Relaxed surfaces of Te5Ge4 (P-3m1)

Miller indices refer to the conventional cell with roughly a = 4.1 Å, c = 16.2 Å. A slab's termination, or an adsorbate's site, needn't be the most stable one. Unless it was free, the lattice is the bulk crystal's, which may come from another functional.

A (0001) slab (4 Ge and 5 Te atoms), relaxed in r2SCAN+rVV10:
9
Lattice="4.0406 0 0 -2.0203 3.4993 0 0 0 28.3945" pbc="T T F"
Te 2.02 1.166 7.157
Ge 0 0 8.647
Te 0 2.333 10.76
Ge 2.02 1.166 12.377
Te 0 0 14.197
Ge 0 2.333 16.017
Te 2.02 1.166 17.634
Ge 0 0 19.748
Te 0 2.333 21.237
